Relaxed structures: Zr2ZnN

Superlattices of Zr2ZnN and Hf2ZnN were built with (001) interfaces. Each has n planes of Zr and then n of Hf, and n was varied. Indices refer to the conventional cell of the ordered crystal (Cmcm). Each stands free: its atoms and lattice relaxed, so the two kinds of layer share one in-plane lattice. The two pure crystals are given unstrained, in the same structure.

HfZrZnN (Amm2), 1 + 1 superlattice, relaxed in PBEsol:
{"group": "Amm2", "cell": {"a": 4.395, "b": 3.224, "c": 16.888}, "sites": [["Hf", "2b", 0.5, 0, 0.7098], ["Hf", "2b", 0.5, 0, 0.8938], ["N", "2a", 0, 0, 0.698], ["N", "2b", 0.5, 0, 0.3025], ["Zn", "2a", 0, 0, 0.4599], ["Zn", "2b", 0.5, 0, 0.5389], ["Zr", "2a", 0, 0, 0.1063], ["Zr", "2a", 0, 0, 0.2908]]}

HfZrZnN (C2/m), 2 + 2 superlattice, relaxed in PBEsol:
{"group": "C2/m", "cell": {"a": 16.883, "b": 3.224, "c": 8.789, "beta": 90.01}, "sites": [["Hf", "4i", 0.1066, 0, 0.6225], ["Hf", "4i", 0.21, 0.5, 0.3746], ["N", "4i", 0.1976, 0.5, 0.6227], ["N", "4i", 0.1979, 0.5, 0.1275], ["Zn", "4i", 0.0391, 0.5, 0.3761], ["Zn", "4i", 0.0399, 0.5, 0.8738], ["Zr", "4i", 0.106, 0, 0.1275], ["Zr", "4i", 0.209, 0.5, 0.8755]]}

Hf2ZnN (Cmcm), relaxed in PBEsol:
{"group": "Cmcm", "cell": {"a": 3.198, "b": 16.825, "c": 4.365}, "sites": [["Hf", "4c", 0, 0.1065, 0.75], ["Hf", "4c", 0, 0.2912, 0.75], ["N", "4c", 0, 0.302, 0.25], ["Zn", "4c", 0, 0.4606, 0.75]]}
